Relaxed point defects in InAl3N4 (I-42m)

Each is one defect in a periodic cell, named by the atoms that it adds and removes. Nearby atoms may have rearranged, and its site needn't be the most stable one. Unless it was free, the lattice is the bulk crystal's, which may come from another functional.

One interstitial N atom (Al30In10N41, charge +3), loosely relaxed in r2SCAN:
81
Lattice="4.5342 0 8.9723 -9.0684 4.5342 0 -4.5342 -9.0684 0" pbc="T T T"
N -10.209 -5.849 1.183
N -5.872 -5.692 1.194
N -11.738 -3.385 1.179
N -7.85 -3.261 1.195
N -3.302 -3.305 1.214
N -10.324 -1.258 1.202
N -1.234 -1.273 1.23
N -5.764 -1.249 1.208
N -7.788 1.246 1.216
N -3.248 1.21 1.194
N -3.802 -7.683 1.254
Al -2.28 -4.514 2.239
Al -9.038 -2.257 2.248
Al -4.538 -2.269 2.244
Al -6.774 -0.015 2.242
Al -2.275 -0.024 2.239
Al -9.033 2.243 2.245
Al -4.456 2.194 2.248
Al -6.863 -4.461 2.255
Al -4.87 -6.54 2.459
Al -11.026 -4.835 2.461
N -1.008 -3.527 3.245
N -8.048 -5.565 3.288
N -3.523 -5.559 3.26
N -10.055 -3.508 3.301
N -5.565 -3.512 3.277
N -8.031 -1.026 3.266
N -3.495 -1.042 3.269
N 1.078 -1.029 3.263
N -5.533 1.011 3.274
N -1.038 1.028 3.284
In -2.273 -6.793 4.488
Al -9.023 -4.541 4.545
Al -4.533 -4.501 4.504
In -6.791 -2.255 4.49
In -2.23 -2.272 4.462
Al -9.062 -0.007 4.47
Al -4.519 -0.027 4.478
Al 0.026 -0.002 4.48
In -6.774 2.208 4.529
In -2.307 2.272 4.558
N -3.503 -8.04 5.675
N -5.544 -5.559 5.691
N -1.015 -5.564 5.676
N -8.02 -3.499 5.721
N -3.47 -3.51 5.672
N 1.017 -3.516 5.693
N -5.546 -1.027 5.706
N -0.996 -1.03 5.673
N -3.497 0.984 5.703
N -5.541 3.5 5.723
Al -4.521 -6.806 6.717
Al -6.778 -4.537 6.711
Al -2.246 -4.537 6.712
Al -9.06 -2.251 6.703
Al -4.453 -2.254 6.668
Al 0.001 -2.27 6.722
Al -6.793 0.03 6.69
Al -2.226 -0.021 6.721
Al 2.229 -0.006 6.69
Al -4.518 2.212 6.702
N -1.25 -7.797 7.734
N -3.277 -5.784 7.728
N -5.702 -3.318 7.702
N -1.237 -3.297 7.747
N -7.828 -1.214 7.738
N -1.214 1.227 7.74
N 1.262 -1.251 7.751
N -3.268 -1.246 7.751
N -5.763 1.23 7.771
N -3.25 3.27 7.751
Al -6.527 -2.039 8.679
In -4.754 4.315 8.731
In -4.477 -4.547 8.949
Al -2.288 -6.791 8.959
In -0.017 -4.517 8.968
Al -2.247 -2.266 8.964
Al 2.235 -2.307 8.971
In -4.454 0.034 8.956
In 0.01 -0.019 8.965
Al -2.218 2.234 8.961

One interstitial N atom (Al30In10N41, charge -1), loosely relaxed in r2SCAN:
81
Lattice="4.5342 0 8.9723 -9.0684 4.5342 0 -4.5342 -9.0684 0" pbc="T T T"
Al -6.776 -6.814 0.009
In -9.032 -4.539 0.011
Al -11.286 -2.27 0.008
Al -6.777 -2.249 0
In -4.494 -0.076 0.005
Al -6.785 2.257 0.007
In -9.05 4.518 0.018
N -3.813 -2.728 0.937
N -2.711 -3.81 0.954
N -10.286 -5.784 1.216
N -5.725 -5.788 1.214
N -12.323 -3.297 1.215
N -7.745 -3.333 1.214
N -10.16 -1.375 1.228
N -1.248 -1.241 1.212
N -5.901 -1.121 1.233
N -3.282 1.231 1.211
N -7.862 1.281 1.217
Al -4.489 -6.81 2.243
Al -6.738 -4.55 2.245
Al -11.307 -4.544 2.247
Al -2.27 -0.015 2.239
Al -4.516 2.256 2.246
Al -2.078 -4.712 2.334
Al -8.962 -2.327 2.263
Al -0.029 -2.264 2.251
Al -4.7 -2.105 2.334
Al -6.855 0.072 2.27
N -7.998 -5.573 3.262
N -3.459 -5.594 3.308
N -10.045 -3.537 3.277
N -5.548 -3.502 3.315
N -0.97 -3.526 3.345
N -8.021 -1.036 3.321
N -3.514 -0.983 3.327
N 1.039 -1.023 3.279
N -5.561 1.049 3.301
N -1 1.017 3.256
In -6.752 -6.806 4.474
In -2.214 -6.838 4.508
Al -9.017 -4.55 4.477
Al -4.498 -4.54 4.491
In -6.78 -2.262 4.548
In -2.266 -2.27 4.483
Al -9.03 -0.01 4.545
Al -4.521 0.04 4.525
Al 0.013 0.002 4.484
In -6.794 2.29 4.523
N -3.489 -8.037 5.689
N -5.525 -5.567 5.703
N -0.999 -5.58 5.724
N -8.014 -3.533 5.706
N -3.496 -3.513 5.698
N 1.053 -3.51 5.725
N -5.523 -1.017 5.715
N -1.02 -1.015 5.686
N -3.461 1.054 5.697
N -5.513 3.534 5.682
Al -4.512 -6.814 6.742
Al -6.761 -4.541 6.737
Al -2.256 -4.537 6.727
Al -9.03 -2.287 6.74
Al -4.501 -2.263 6.739
Al 0.014 -2.253 6.724
Al -6.764 0.01 6.745
Al -2.249 0.006 6.74
Al 2.306 0.02 6.705
Al -4.483 2.296 6.706
N -1.258 -3.28 7.711
N -7.779 -1.28 7.727
N 1.289 -1.203 7.657
N -5.711 1.286 7.665
N -1.209 -7.83 7.767
N -3.264 -5.788 7.765
N -5.734 -3.307 7.759
N -3.284 -1.226 7.762
N -1.213 1.233 7.775
N -3.253 3.302 7.765
In 0.016 -4.539 8.936
Al 2.266 -2.282 8.918
In -4.576 0.03 8.971

One interstitial N atom (Al30In10N41, charge -3), loosely relaxed in r2SCAN:
81
Lattice="4.5342 0 8.9723 -9.0684 4.5342 0 -4.5342 -9.0684 0" pbc="T T T"
In -9.072 -4.474 0.008
N -2.293 -4.533 0
Al -2.282 -2.486 0.008
Al -6.796 -2.261 0.017
In -4.524 -0.072 0.005
N -10.286 -5.773 1.203
N -5.782 -5.803 1.203
N -12.338 -3.27 1.19
N -7.744 -3.342 1.231
N -1.258 -1.272 1.209
N -5.861 -1.174 1.244
N -3.311 1.217 1.209
N -7.82 1.269 1.212
N -3.51 -3.057 1.404
N -10.098 -1.447 1.382
Al -2.272 -4.525 1.983
Al -4.526 -6.814 2.196
Al -11.323 -4.526 2.22
Al -2.291 -0.037 2.234
Al -9.073 2.268 2.228
Al -4.538 2.252 2.243
Al -6.754 -4.552 2.256
Al -8.933 -2.351 2.342
Al -6.844 0.04 2.278
Al -4.677 -2.157 2.366
N -8.014 -5.597 3.248
N -3.536 -5.541 3.196
N -1.014 -3.53 3.227
N -1.01 0.999 3.235
N -10.068 -3.578 3.284
N 1.04 -1.034 3.269
N -5.574 1.051 3.309
N -5.635 -3.473 3.37
N -7.984 -1.036 3.364
N -3.551 -0.942 3.353
In -6.722 -6.789 4.448
In -2.305 -6.815 4.361
Al -9.055 -4.586 4.447
In -2.277 -2.288 4.405
Al -0.026 -4.555 4.494
Al -4.515 -4.511 4.456
Al -0.003 -0.021 4.466
Al -4.54 0.071 4.569
In -6.833 2.24 4.557
In -6.803 -2.211 4.669
N -1.12 -5.603 5.629
N -5.56 3.542 5.649
N -3.52 -8.055 5.671
N -5.514 -5.545 5.695
N -8.059 -3.599 5.657
N -3.497 -3.494 5.681
N 0.99 -3.542 5.744
N -1.038 -1.041 5.671
N -3.418 1.09 5.676
N -5.527 -0.957 5.798
Al -0.146 -6.929 6.632
Al -4.516 -6.806 6.726
Al -6.757 -4.473 6.735
Al -2.277 -4.547 6.717
Al -0.039 -2.297 6.727
Al -4.488 -2.228 6.741
Al 2.229 -0.076 6.719
Al -2.25 0.009 6.725
Al -4.407 2.389 6.662
Al -6.81 0.012 6.996
N -8.031 -1.476 7.558
N -5.576 1.475 7.605
N -5.74 -3.224 7.749
N 1.212 -1.316 7.748
N -1.337 -7.912 7.754
N -3.301 -5.773 7.768
N -1.273 -3.307 7.758
N -3.254 -1.221 7.767
N -1.213 1.234 7.764
N -3.198 3.366 7.762
Al -2.282 -6.818 8.969
In 0.048 -4.538 8.967
Al -6.797 -2.042 8.959
In -4.591 0.013 8.97
In 4.53 -0.007 8.971
Al -2.25 2.27 8.967

One interstitial N atom (Al30In10N41, charge +2, atomic moments summing to 0.7 μB), loosely relaxed in r2SCAN:
81
Lattice="4.5342 0 8.9723 -9.0684 4.5342 0 -4.5342 -9.0684 0" pbc="T T T"
N -9.954 -1.671 1.079
N -10.298 -5.752 1.202
N -5.75 -5.792 1.185
N -7.719 -3.371 1.194
N -12.363 -3.294 1.176
N -3.407 -3.175 1.199
N -5.821 -1.19 1.196
N -1.274 -1.229 1.211
N -10.906 -0.949 1.178
N -7.837 1.283 1.226
N -3.297 1.26 1.201
Al -4.544 -6.805 2.217
Al -6.741 -4.589 2.248
Al -11.331 -4.534 2.218
Al -0.03 -2.223 2.242
Al -6.806 0.032 2.245
Al -2.287 0.026 2.24
Al -4.532 2.277 2.237
Al -4.615 -2.178 2.253
Al -2.532 -4.218 2.428
Al -8.771 -2.472 2.397
N -10.072 -3.499 3.244
N 1.023 -1.002 3.248
N -8.034 -5.558 3.271
N -3.542 -5.534 3.273
N -5.56 -3.489 3.285
N -1.066 -3.467 3.275
N -8.035 -1.02 3.283
N -3.534 -0.989 3.279
N -5.572 1.049 3.267
N -1.023 1.037 3.254
In -2.269 -6.788 4.455
Al -9.073 -4.555 4.484
Al -4.574 -4.517 4.52
Al -0.027 -4.515 4.476
In -6.773 -2.254 4.541
In -2.294 -2.187 4.528
Al -4.551 0.037 4.488
Al 0.006 0.023 4.461
In -6.822 2.286 4.467
In -2.267 2.256 4.477
N -3.513 -8.018 5.666
N -5.571 -5.567 5.694
N -1.049 -5.544 5.664
N -8.062 -3.51 5.682
N -3.523 -3.489 5.691
N 1.007 -3.491 5.674
N -5.558 -0.992 5.715
N -1.012 -0.993 5.688
N -3.524 1.041 5.714
N -5.584 3.525 5.679
Al -4.529 -6.792 6.718
Al -0.058 -6.802 6.677
Al -6.828 -4.57 6.692
Al -2.274 -4.519 6.71
Al -4.549 -2.261 6.715
Al -0.002 -2.247 6.712
Al -6.834 0.021 6.7
Al -2.233 0.031 6.695
Al 2.242 0.018 6.705
Al -4.56 2.311 6.69
N -1.259 -7.823 7.736
N -3.287 -5.763 7.737
N -5.789 -3.323 7.706
N -1.245 -3.274 7.732
N -3.288 -1.251 7.744
N -7.877 -1.23 7.691
N 1.226 -1.216 7.739
N -5.823 1.264 7.757
N -1.252 1.262 7.756
N -3.314 3.292 7.754
Al -6.988 -2.422 8.755
In -4.349 0.21 8.766
In -0.021 -4.516 8.949
Al -2.274 -6.797 8.953
In -4.516 -4.533 8.955
Al -2.244 -2.268 8.964
Al 2.218 -2.22 8.971
In -0.005 0.025 8.965
In 4.48 -0.016 8.954
Al -2.244 2.315 8.966

One interstitial N atom (Al30In10N41, charge -2, atomic moments summing to 0.7 μB), loosely relaxed in r2SCAN:
81
Lattice="4.5342 0 8.9723 -9.0684 4.5342 0 -4.5342 -9.0684 0" pbc="T T T"
In -9.073 -4.483 0.006
In -4.531 -4.534 0.001
Al -2.281 -2.454 0.005
Al -6.797 -2.262 0.015
In -4.524 -0.061 0.004
In -0.004 -0.007 -0.001
N -10.286 -5.771 1.207
N -5.789 -5.801 1.206
N -12.337 -3.268 1.191
N -7.752 -3.337 1.227
N -1.261 -1.275 1.208
N -5.854 -1.182 1.237
N -3.311 1.219 1.214
N -7.813 1.268 1.213
N -3.504 -3.091 1.372
N -10.1 -1.416 1.355
Al -2.271 -4.53 2.015
Al -4.53 -6.815 2.201
Al -11.321 -4.525 2.222
Al -2.289 -0.033 2.234
Al -9.069 2.269 2.231
Al -4.537 2.255 2.248
Al -6.77 -4.552 2.26
Al -8.931 -2.341 2.333
Al -6.832 0.038 2.278
Al -4.677 -2.17 2.351
N -3.531 -5.541 3.196
N -1.019 -3.53 3.224
N -1.011 1 3.237
N -8.023 -5.588 3.26
N -10.067 -3.558 3.28
N -3.549 -0.966 3.336
N 1.042 -1.033 3.267
N -5.569 1.046 3.307
N -5.631 -3.479 3.356
N -7.988 -1.031 3.353
In -2.305 -6.81 4.378
In -2.273 -2.288 4.417
In -6.732 -6.79 4.451
Al -9.06 -4.572 4.46
Al -0.022 -4.551 4.492
Al -4.52 -4.514 4.457
Al 0 -0.019 4.466
In -6.826 2.243 4.546
In -6.801 -2.217 4.643
Al -4.538 0.057 4.556
N -1.112 -5.593 5.636
N -3.518 -8.055 5.674
N -5.521 -5.544 5.694
N -8.065 -3.569 5.678
N -3.504 -3.494 5.681
N 0.999 -3.54 5.744
N -1.031 -1.043 5.671
N -3.425 1.076 5.677
N -5.553 3.529 5.667
N -5.537 -0.964 5.791
Al -0.156 -6.91 6.647
Al -4.519 -6.804 6.726
Al -6.761 -4.478 6.736
Al -2.286 -4.544 6.714
Al -0.033 -2.294 6.726
Al -4.495 -2.233 6.737
Al 2.231 -0.069 6.722
Al -2.243 0.006 6.72
Al -4.402 2.372 6.67
Al -6.807 0.012 6.956
N -8.033 -1.444 7.597
N -5.576 1.443 7.636
N -1.333 -7.903 7.759
N -3.302 -5.772 7.766
N -1.274 -3.306 7.756
N -5.748 -3.224 7.752
N 1.219 -1.315 7.752
N -3.252 -1.227 7.76
N -1.215 1.233 7.762
N -3.203 3.359 7.764
Al -2.292 -6.82 8.971
N 2.244 -4.547 8.957
Al -6.793 -2.078 8.962
In -4.54 0.009 8.968
Al -2.242 2.274 8.968

One interstitial Al atom (Al31In10N40, charge +3), loosely relaxed in r2SCAN:
81
Lattice="4.5342 0 8.9723 -9.0684 4.5342 0 -4.5342 -9.0684 0" pbc="T T T"
Al -6.805 2.266 0
N -10.3 -5.788 1.207
N -5.669 -5.681 1.243
N -12.335 -3.338 1.184
N -7.852 -3.275 1.187
N -10.284 -1.258 1.187
N -1.276 -1.274 1.23
N -5.803 -1.193 1.194
N -7.838 1.259 1.215
N -3.254 1.277 1.224
N -3.391 -3.386 1.25
Al -4.531 -4.535 2.127
Al -4.5 -7.02 2.242
Al -11.311 -4.566 2.239
Al -7.021 -4.52 2.247
Al -9.069 -2.268 2.244
Al -4.568 -2.045 2.249
Al -6.829 0.035 2.246
Al -2.264 0.005 2.239
Al -4.556 2.247 2.241
Al -2.044 -4.551 2.254
Al -9.048 2.287 2.251
N -3.524 -5.537 3.245
N -5.544 -3.538 3.239
N -8.08 -5.59 3.291
N -10.093 -3.507 3.269
N -0.984 -3.486 3.305
N -8.044 -1.031 3.275
N -3.493 -0.987 3.286
N 1.034 -1.013 3.278
N -5.569 1.019 3.276
N -1.035 0.999 3.291
In -2.235 -6.838 4.522
Al -9.097 -4.555 4.498
In -6.828 -2.245 4.514
In -2.259 -2.244 4.491
Al -9.044 0.004 4.513
Al -4.533 0.029 4.495
Al 0.011 -0.008 4.501
In -6.801 2.272 4.492
In -2.277 2.254 4.502
Al -4.545 -4.536 4.657
N -3.507 -8.035 5.706
N -5.572 -5.585 5.729
N -1.021 -5.558 5.709
N -8.032 -3.541 5.668
N -3.499 -3.481 5.704
N 1.029 -3.507 5.728
N -5.538 -1.039 5.668
N -1.033 -1 5.69
N -3.519 1.035 5.707
N -5.576 3.511 5.719
Al -6.817 -4.55 6.744
Al -2.293 -4.527 6.71
Al -9.061 -2.326 6.696
Al -4.533 -2.251 6.737
Al -0.003 -2.211 6.697
Al -6.748 -0.001 6.691
Al -2.271 0.015 6.73
Al 2.262 -0.006 6.749
Al -4.544 2.269 6.735
Al -4.53 -6.814 6.753
N -5.769 -3.303 7.737
N -1.29 -3.233 7.702
N -7.762 -1.309 7.682
N -3.295 -1.231 7.748
N -1.226 -7.822 7.777
N -3.27 -5.765 7.767
N 1.227 -1.245 7.786
N -5.795 1.228 7.774
N -1.243 1.248 7.763
N -3.299 3.28 7.76
In 0.018 -4.533 8.545
In -4.561 -4.545 8.947
Al -2.254 -6.793 8.963
Al -6.777 -2.297 8.956
Al 2.258 -2.274 8.967
Al -2.287 -2.237 8.962
In -4.503 0.015 8.95
In 0.01 0.05 8.964
In -4.548 4.481 8.96

One interstitial Al atom (Al31In10N40, charge +2, atomic moments summing to 0.6 μB), loosely relaxed in r2SCAN:
81
Lattice="4.5342 0 8.9723 -9.0684 4.5342 0 -4.5342 -9.0684 0" pbc="T T T"
Al -2.278 -2.273 -0.001
Al -6.804 2.266 0
N -10.301 -5.791 1.206
N -12.329 -3.334 1.186
N -7.853 -3.275 1.188
N -10.285 -1.259 1.191
N -1.273 -1.273 1.23
N -5.809 -1.197 1.197
N -7.836 1.261 1.217
N -3.257 1.275 1.225
N -5.694 -5.7 1.262
N -3.369 -3.361 1.276
Al -4.532 -4.534 2.102
Al -4.503 -7.021 2.243
Al -11.309 -4.564 2.238
Al -7.026 -4.528 2.248
Al -9.069 -2.269 2.245
Al -6.829 0.033 2.247
Al -2.263 0.005 2.239
Al -4.558 2.243 2.24
Al -2.042 -4.542 2.256
Al -4.562 -2.042 2.253
Al -9.045 2.29 2.252
N -3.53 -5.536 3.235
N -5.544 -3.539 3.23
N -8.092 -5.593 3.294
N -10.09 -3.51 3.268
N -0.973 -3.484 3.308
N -8.046 -1.031 3.277
N -3.493 -0.976 3.292
N 1.037 -1.009 3.278
N -5.571 1.018 3.277
N -1.034 0.992 3.293
In -2.241 -6.831 4.517
Al -9.099 -4.557 4.5
In -6.824 -2.25 4.515
In -2.26 -2.247 4.489
Al -9.04 0.003 4.516
Al -4.532 0.033 4.498
Al 0.012 -0.01 4.502
In -6.802 2.273 4.494
In -2.275 2.256 4.498
Al -4.547 -4.539 4.642
N -3.509 -8.041 5.708
N -5.57 -5.584 5.728
N -1.019 -5.558 5.709
N -8.035 -3.548 5.669
N -3.507 -3.485 5.699
N 1.031 -3.507 5.729
N -5.532 -1.035 5.67
N -1.032 -0.999 5.692
N -3.52 1.037 5.712
N -5.576 3.512 5.723
Al -4.531 -6.815 6.75
Al -6.815 -4.55 6.742
Al -2.294 -4.529 6.705
Al -9.059 -2.325 6.693
Al -4.531 -2.253 6.735
Al -0.003 -2.214 6.698
Al -6.746 0 6.692
Al -2.272 0.014 6.731
Al -4.543 2.272 6.737
Al 2.261 -0.006 6.75
N -5.769 -3.302 7.736
N -1.3 -3.226 7.685
N -7.752 -1.317 7.661
N -3.297 -1.23 7.749
N -1.229 -7.821 7.774
N -3.271 -5.769 7.762
N 1.226 -1.246 7.785
N -5.793 1.234 7.774
N -1.245 1.248 7.763
N -3.297 3.282 7.761
In 0.019 -4.533 8.547
In -4.557 -4.547 8.945
Al -2.254 -6.792 8.966
Al -6.778 -2.292 8.953
Al -2.284 -2.242 8.96
In -4.507 0.016 8.954
In 0.008 0.044 8.967
In -4.547 4.489 8.963

One interstitial In atom (Al30In11N40, charge +3), loosely relaxed in r2SCAN:
81
Lattice="4.5342 0 8.9723 -9.0684 4.5342 0 -4.5342 -9.0684 0" pbc="T T T"
In -4.584 -9.031 0.009
Al -6.821 -6.784 0.017
In -4.573 -4.551 0.021
In -9.05 -4.536 0.009
Al -6.759 -2.294 0.041
Al -2.337 -2.221 0.046
In -4.521 0.036 0.023
N -3.327 -7.828 1.215
N -5.8 -5.776 1.237
N -10.295 -5.742 1.227
N -7.818 -3.296 1.232
N -3.338 -3.291 1.231
N -5.767 -1.214 1.232
N -1.28 -1.208 1.233
N -3.308 1.271 1.24
N -10.47 -1.379 1.347
In -9.086 0.033 1.324
N -7.679 1.42 1.379
Al -11.34 -4.508 2.237
Al -4.588 -6.831 2.251
Al -2.493 -4.565 2.308
Al -6.797 -4.541 2.272
Al -9.086 -2.439 2.303
Al -4.551 -2.254 2.273
Al -0.003 -2.043 2.315
Al -2.312 0.033 2.272
Al -6.608 0.051 2.328
Al -4.517 2.316 2.269
N -1.039 -3.521 3.169
N -8.054 -0.992 3.201
N -3.608 -5.615 3.32
N -8.039 -5.538 3.321
N -10.126 -3.54 3.321
N -5.573 -3.486 3.302
N -3.527 -1.021 3.315
N 1.048 -0.932 3.321
N -1.074 1.024 3.309
N -5.487 1.084 3.37
In -6.81 -6.783 4.521
In -2.297 -6.808 4.502
Al -4.587 -4.566 4.499
Al -9.077 -4.511 4.507
Al -0.047 -4.531 4.462
In -6.817 -2.263 4.5
In -2.27 -2.267 4.484
Al -4.509 0.014 4.532
Al 0.008 0.058 4.501
In -6.811 2.32 4.498
N -3.471 -3.586 5.637
N 0.95 -3.472 5.619
N -0.971 -1.049 5.643
N -3.546 -8.002 5.728
N -1.023 -5.562 5.669
N -5.597 -5.542 5.741
N -8.053 -3.479 5.711
N -5.61 3.598 5.692
N -5.556 -1.005 5.789
N -3.529 1.022 5.83
Al -0.042 -6.802 6.73
Al -2.243 -4.556 6.731
Al -6.826 -4.516 6.747
Al -4.509 -2.468 6.669
Al -0.01 -2.261 6.737
Al -7.019 0.026 6.671
Al -2.072 -0.005 6.687
Al -4.578 2.473 6.702
Al -4.534 -6.759 6.752
Al 2.216 0.046 6.751
N -3.139 -1.395 7.62
N -5.953 1.389 7.645
In -4.549 -0.007 7.661
N -1.274 -7.804 7.769
N -3.286 -5.756 7.767
N -5.774 -3.296 7.77
N -1.23 -3.304 7.764
N -7.864 -1.235 7.759
N 1.206 -1.219 7.77
N -1.236 1.26 7.781
N -3.32 3.328 7.786
Al -6.857 -2.296 8.946
Al -2.239 2.329 8.963

One interstitial In atom (Al30In11N40, charge +1), loosely relaxed in r2SCAN:
81
Lattice="4.5342 0 8.9723 -9.0684 4.5342 0 -4.5342 -9.0684 0" pbc="T T T"
Al -6.823 -6.787 0.017
In -4.553 -4.559 0.011
In -9.044 -4.516 0.015
Al -11.357 -2.271 0.029
In -4.542 0.036 0.035
In -0.055 0.018 0.01
Al -6.808 2.296 0.071
N -3.346 -7.843 1.21
N -5.8 -5.775 1.227
N -10.273 -5.72 1.231
N -7.809 -3.271 1.221
N -3.32 -3.302 1.214
N -5.783 -1.217 1.233
N -1.273 -1.24 1.225
In -9.129 0.118 1.199
N -3.304 1.265 1.244
N -10.5 -1.433 1.488
N -7.602 1.475 1.586
Al -4.594 -6.838 2.245
Al -11.327 -4.496 2.248
Al -2.473 -4.591 2.317
Al -6.795 -4.525 2.254
Al -9.086 -2.386 2.308
Al -4.546 -2.262 2.256
Al -2.309 0.008 2.264
Al -4.518 2.313 2.279
Al 0.025 -2.057 2.356
Al -6.643 0.054 2.362
N -1.057 -3.521 3.187
N -8.041 -1.013 3.239
N -3.637 -5.624 3.326
N -8.024 -5.529 3.313
N -10.101 -3.543 3.329
N -5.568 -3.495 3.293
N -3.52 -1.04 3.311
N 1.054 -0.885 3.344
N -1.084 1.023 3.301
N -5.453 1.075 3.394
Al -0.057 -4.547 4.441
In -2.296 -6.816 4.484
Al -4.601 -4.578 4.5
Al -9.061 -4.502 4.505
In -6.808 -2.269 4.503
In -2.266 -2.278 4.508
Al -4.493 0.001 4.542
Al 0.006 0.079 4.507
In -6.808 2.319 4.495
In -2.284 2.282 4.522
N -3.484 -3.618 5.628
N 0.914 -3.476 5.582
N -0.958 -1.032 5.633
N -3.557 -7.979 5.739
N -1.025 -5.581 5.671
N -8.038 -3.491 5.726
N -5.607 3.635 5.672
N -5.611 -5.544 5.752
N -5.552 -1.021 5.765
N -3.514 1.026 5.813
Al -7.003 0.043 6.632
Al -0.024 -6.806 6.737
Al -2.244 -4.563 6.726
Al -4.496 -2.447 6.662
Al -0.006 -2.259 6.72
Al -2.098 -0.022 6.69
Al 2.211 0.052 6.743
Al -4.607 2.457 6.68
Al -4.556 -6.758 6.773
Al -6.828 -4.523 6.779
N -6.043 1.455 7.433
N -3.098 -1.455 7.479
In -4.55 0.021 7.729
N -1.272 -7.803 7.771
N -3.291 -5.757 7.774
N -5.77 -3.286 7.781
N -1.208 -3.324 7.758
N -7.835 -1.237 7.756
N 1.182 -1.19 7.771
N -1.262 1.261 7.804
N -3.332 3.301 7.803
Al 2.222 -2.255 8.946
Al -2.244 -2.271 8.956

One interstitial In atom (Al30In11N40, charge +2, atomic moments summing to 0.8 μB), loosely relaxed in r2SCAN:
81
Lattice="4.5342 0 8.9723 -9.0684 4.5342 0 -4.5342 -9.0684 0" pbc="T T T"
Al -6.822 -6.785 0.016
In -4.561 -4.555 0.017
In -9.046 -4.523 0.008
Al -11.377 -2.286 0.003
Al -6.769 -2.282 0.007
Al -2.327 -2.236 0.012
In -4.532 0.038 0.026
In -0.055 0.024 0.007
Al -6.787 2.318 0.03
N -3.341 -7.839 1.212
N -5.801 -5.774 1.232
N -10.279 -5.726 1.227
N -7.815 -3.281 1.225
N -3.33 -3.295 1.224
N -5.776 -1.213 1.23
N -1.279 -1.224 1.229
N -3.306 1.269 1.241
In -9.085 0.048 1.277
N -10.497 -1.411 1.429
N -7.637 1.459 1.486
Al -4.592 -6.834 2.248
Al -11.336 -4.504 2.241
Al -2.482 -4.575 2.312
Al -6.796 -4.531 2.263
Al -9.093 -2.421 2.306
Al -4.55 -2.257 2.264
Al 0.008 -2.052 2.332
Al -2.311 0.021 2.268
Al -6.618 0.059 2.342
Al -4.515 2.318 2.273
N -1.046 -3.522 3.177
N -8.051 -0.998 3.213
N -3.624 -5.618 3.322
N -8.031 -5.531 3.317
N -10.118 -3.546 3.328
N -5.573 -3.488 3.297
N -3.525 -1.029 3.313
N 1.048 -0.91 3.331
N -1.081 1.024 3.305
N -5.469 1.083 3.381
In -2.299 -6.809 4.493
Al -4.595 -4.571 4.498
Al -9.071 -4.51 4.509
Al -0.05 -4.536 4.454
In -6.814 -2.262 4.501
In -2.267 -2.272 4.493
Al -4.502 0.009 4.54
Al 0.007 0.068 4.503
In -6.81 2.323 4.495
In -2.282 2.283 4.523
N -3.477 -3.602 5.63
N 0.939 -3.474 5.603
N -0.964 -1.041 5.636
N -3.552 -7.991 5.733
N -1.023 -5.571 5.669
N -5.605 -5.542 5.746
N -8.046 -3.484 5.716
N -5.607 3.611 5.686
N -5.554 -1.01 5.777
N -3.523 1.023 5.824
Al -0.033 -6.803 6.733
Al -2.243 -4.559 6.727
Al -4.502 -2.456 6.661
Al -0.008 -2.26 6.728
Al -7.005 0.035 6.655
Al -2.088 -0.013 6.685
Al 2.214 0.048 6.747
Al -4.591 2.457 6.694
Al -4.546 -6.758 6.76
Al -6.828 -4.518 6.762
N -3.111 -1.432 7.531
N -5.995 1.419 7.546
In -4.548 -0.004 7.724
N -1.273 -7.803 7.768
N -3.288 -5.756 7.768
N -5.772 -3.289 7.774
N -1.217 -3.317 7.76
N -7.849 -1.236 7.758
N 1.194 -1.204 7.77
N -1.251 1.261 7.79
N -3.326 3.315 7.794

N in place of one Al atom (Al29In10N41, charge +2), loosely relaxed in r2SCAN:
80
Lattice="4.5342 0 8.9723 -9.0684 4.5342 0 -4.5342 -9.0684 0" pbc="T T T"
Al -6.806 -6.832 0
In -9.075 -4.554 0.001
In -4.52 0.006 0.041
Al -6.818 2.292 0.034
N -5.762 -5.836 1.238
N -12.37 -3.305 1.203
N -7.802 -3.309 1.181
N -3.304 -3.291 1.208
N -10.297 -1.243 1.196
N -5.787 -1.225 1.216
N -1.25 -1.23 1.215
N -10.344 -5.765 1.278
N -3.25 1.234 1.281
N -7.848 1.302 1.274
Al -6.786 -4.545 2.241
Al -2.266 -4.537 2.225
Al -9.046 -2.271 2.223
Al -4.551 -2.269 2.242
Al -4.468 -6.811 2.261
Al -11.341 -4.469 2.269
Al -0.081 -2.258 2.275
Al -2.269 -0.066 2.283
Al -6.815 0.01 2.26
Al -4.534 2.268 2.281
N -8.013 -5.575 3.284
N -3.499 -5.559 3.275
N -10.072 -3.512 3.272
N -5.558 -3.512 3.267
N -1.041 -3.516 3.284
N -8.045 -1.035 3.268
N -3.529 -1.027 3.291
N -5.583 1.042 3.293
N 0.852 -0.858 3.509
N -0.86 0.857 3.507
In -2.271 -6.819 4.45
In -6.781 -6.798 4.51
Al -9.05 -4.539 4.488
Al -4.526 -4.516 4.475
In -6.798 -2.27 4.487
In -2.265 -2.255 4.466
Al -9.08 -0.026 4.476
Al -4.553 0.006 4.5
N -0.004 0.001 4.491
In -6.823 2.266 4.511
N -0.861 -0.85 5.465
N 0.854 0.859 5.463
N -1.054 -5.59 5.681
N -5.551 -5.54 5.689
N -8.041 -3.514 5.699
N -3.49 -3.486 5.689
N 1.018 -3.532 5.686
N -5.562 -1.023 5.706
N -3.509 1.044 5.686
N -5.558 3.498 5.679
Al -4.601 -6.798 6.708
Al -0.017 -6.818 6.71
Al -6.798 -4.518 6.732
Al -2.272 -4.541 6.707
Al -4.522 -2.251 6.721
Al 0.061 -2.272 6.698
Al 2.248 -0.076 6.687
Al -6.806 -0.019 6.736
Al -2.256 0.088 6.708
Al -4.536 2.27 6.732
N -1.309 -7.854 7.698
N -3.303 -5.827 7.725
N -1.232 -3.263 7.703
N -3.231 -1.207 7.708
N -5.755 -3.29 7.758
N -7.85 -1.26 7.754
N 1.227 -1.239 7.754
N -5.779 1.243 7.758
N -1.232 1.254 7.787
N -3.287 3.295 7.76
In -0.022 -9.064 8.936
Al -2.249 -2.253 8.95
In -0.01 -4.541 8.966
Al -6.796 -2.267 8.958
Al 2.258 -2.276 8.97
In -4.512 0.017 8.97
